Relaxed structures from a DFT study of HfCl4 adsorbed on bare TiC(100)

They can include metastable forms and reference structures, such as a clean host or a free molecule. Learned potentials proposed many of the starting structures, and made any amorphous part.

A slab (C52Cl4HfTi52), relaxed in rev-vdW-DF2 with the first 52 atoms held:
109
Lattice="11.0101 0 0 0 11.0101 0 0 0 27.986" pbc="T T F"
C 0 0 4.998
Ti 2.117 0.424 4.998
C 4.235 0.847 4.998
Ti 6.352 1.27 4.998
C 8.469 1.694 4.998
Ti 10.587 2.117 4.998
C 1.694 2.541 4.998
Ti 3.811 2.965 4.998
C 5.928 3.387 4.998
Ti 8.046 3.811 4.998
C 10.163 4.235 4.998
Ti 1.27 4.658 4.998
C 3.387 5.082 4.998
Ti 5.505 5.505 4.998
C 7.622 5.928 4.998
Ti 9.74 6.352 4.998
C 0.847 6.776 4.998
Ti 2.965 7.199 4.998
C 5.082 7.622 4.998
Ti 7.199 8.046 4.998
C 9.316 8.469 4.998
Ti 0.424 8.893 4.998
C 2.541 9.316 4.998
Ti 4.658 9.74 4.998
C 6.776 10.163 4.998
Ti 8.893 10.587 4.998
Ti 0 0 7.156
C 2.117 0.424 7.156
Ti 4.235 0.847 7.156
C 6.352 1.27 7.156
Ti 8.469 1.694 7.156
C 10.587 2.117 7.156
Ti 1.694 2.541 7.156
C 3.811 2.965 7.156
Ti 5.928 3.387 7.156
C 8.046 3.811 7.156
Ti 10.163 4.235 7.156
C 1.27 4.658 7.156
Ti 3.387 5.082 7.156
C 5.505 5.505 7.156
Ti 7.622 5.928 7.156
C 9.74 6.352 7.156
Ti 0.847 6.776 7.156
C 2.965 7.199 7.156
Ti 5.082 7.622 7.156
C 7.199 8.046 7.156
Ti 9.316 8.469 7.156
C 0.424 8.893 7.156
Ti 2.541 9.316 7.156
C 4.658 9.74 7.156
Ti 6.776 10.163 7.156
C 8.893 10.587 7.156
C -0.001 0.002 9.305
Ti 2.118 0.426 9.281
C 4.235 0.847 9.306
Ti 6.351 1.268 9.281
C 8.47 1.691 9.305
Ti 10.587 2.119 9.285
C 1.695 2.539 9.306
Ti 3.813 2.964 9.281
C 5.927 3.386 9.306
Ti 8.053 3.82 9.306
C 10.161 4.243 9.334
Ti 1.262 4.666 9.306
C 3.39 5.082 9.305
Ti 5.507 5.504 9.285
C 7.63 5.931 9.334
Ti 9.74 6.352 9.32
C 0.839 6.773 9.334
Ti 2.962 7.2 9.285
C 5.079 7.622 9.305
Ti 7.208 8.038 9.306
C 9.318 8.461 9.334
Ti 0.416 8.884 9.306
C 2.542 9.317 9.306
Ti 4.656 9.74 9.281
C 6.774 10.165 9.306
Ti 8.892 10.585 9.285
Ti 0.007 0.009 11.379
Ti 4.235 0.847 11.384
Ti 8.462 1.685 11.379
Ti 1.705 2.536 11.382
Ti 5.924 3.376 11.382
Ti 3.396 5.074 11.379
Ti 5.073 7.63 11.379
Ti 2.545 9.328 11.382
Ti 6.764 10.168 11.382
C 2.123 0.425 11.491
C 6.346 1.269 11.491
C 10.593 2.098 11.48
C 3.812 2.958 11.491
C 8.019 3.779 11.47
Ti 10.176 4.172 11.466
C 1.302 4.632 11.47
C 5.485 5.499 11.48
Ti 7.559 5.916 11.466
Ti 0.91 6.788 11.467
C 2.984 7.205 11.48
C 7.167 8.072 11.47
Ti 9.303 8.532 11.466
C 0.45 8.925 11.47
C 4.657 9.746 11.491
C 8.887 10.606 11.48
C 9.74 6.352 11.662
Hf 9.74 6.352 13.768
Cl 10.201 3.987 14.118
Cl 7.374 5.891 14.118
Cl 1.095 6.813 14.118
Cl 9.278 8.717 14.118

A slab (C52Cl4HfTi52), relaxed in vdW-DF2 with the first 52 atoms held:
109
Lattice="11.2415 0 0 0 11.2415 0 0 0 28.574" pbc="T T F"
C 0 0 5.103
Ti 2.161 0.433 5.103
C 4.324 0.864 5.103
Ti 6.485 1.297 5.103
C 8.647 1.73 5.103
Ti 10.809 2.161 5.103
C 1.73 2.594 5.103
Ti 3.891 3.027 5.103
C 6.053 3.459 5.103
Ti 8.215 3.891 5.103
C 10.376 4.324 5.103
Ti 1.297 4.755 5.103
C 3.459 5.188 5.103
Ti 5.621 5.621 5.103
C 7.782 6.053 5.103
Ti 9.945 6.485 5.103
C 0.864 6.918 5.103
Ti 3.027 7.351 5.103
C 5.188 7.782 5.103
Ti 7.351 8.215 5.103
C 9.512 8.647 5.103
Ti 0.433 9.079 5.103
C 2.594 9.512 5.103
Ti 4.755 9.945 5.103
C 6.918 10.376 5.103
Ti 9.079 10.809 5.103
Ti 0 0 7.307
C 2.161 0.433 7.307
Ti 4.324 0.864 7.307
C 6.485 1.297 7.307
Ti 8.647 1.73 7.307
C 10.809 2.161 7.307
Ti 1.73 2.594 7.307
C 3.891 3.027 7.307
Ti 6.053 3.459 7.307
C 8.215 3.891 7.307
Ti 10.376 4.324 7.307
C 1.297 4.755 7.307
Ti 3.459 5.188 7.307
C 5.621 5.621 7.307
Ti 7.782 6.053 7.307
C 9.945 6.485 7.307
Ti 0.864 6.918 7.307
C 3.027 7.351 7.307
Ti 5.188 7.782 7.307
C 7.351 8.215 7.307
Ti 9.512 8.647 7.307
C 0.433 9.079 7.307
Ti 2.594 9.512 7.307
C 4.755 9.945 7.307
Ti 6.918 10.376 7.307
C 9.079 10.809 7.307
C 11.24 0.004 9.502
Ti 2.163 0.435 9.471
C 4.324 0.865 9.5
Ti 6.485 1.294 9.471
C 8.648 1.725 9.502
Ti 10.81 2.163 9.478
C 1.731 2.591 9.502
Ti 3.894 3.026 9.471
C 6.05 3.457 9.502
Ti 8.225 3.904 9.508
C 10.374 4.336 9.538
Ti 1.284 4.766 9.508
C 3.463 5.189 9.502
Ti 5.622 5.62 9.478
C 7.794 6.056 9.538
Ti 9.944 6.485 9.51
C 0.853 6.915 9.538
Ti 3.026 7.351 9.478
C 5.184 7.781 9.502
Ti 7.363 8.204 9.508
C 9.515 8.635 9.538
Ti 0.422 9.067 9.508
C 2.597 9.514 9.502
Ti 4.753 9.945 9.471
C 6.916 10.38 9.502
Ti 9.079 10.808 9.478
Ti 0.012 0.013 11.609
Ti 4.324 0.865 11.614
Ti 8.635 1.716 11.609
Ti 1.747 2.59 11.611
Ti 6.048 3.441 11.611
Ti 3.472 5.177 11.609
Ti 5.175 7.794 11.609
Ti 2.599 9.53 11.611
Ti 6.9 10.381 11.611
C 2.169 0.435 11.715
C 6.478 1.294 11.715
C 10.815 2.145 11.707
C 3.894 3.02 11.715
C 8.186 3.854 11.692
Ti 10.393 4.243 11.711
C 1.334 4.727 11.692
C 5.604 5.614 11.707
Ti 7.702 6.036 11.711
Ti 0.945 6.935 11.711
C 3.043 7.357 11.707
C 7.314 8.243 11.692
Ti 9.495 8.727 11.711
C 0.461 9.116 11.692
C 4.753 9.951 11.715
C 9.073 10.826 11.707
C 9.944 6.485 11.966
Hf 9.944 6.485 14.096
Cl 10.418 4.075 14.462
Cl 7.534 6.012 14.461
Cl 1.113 6.959 14.462
Cl 9.471 8.896 14.462
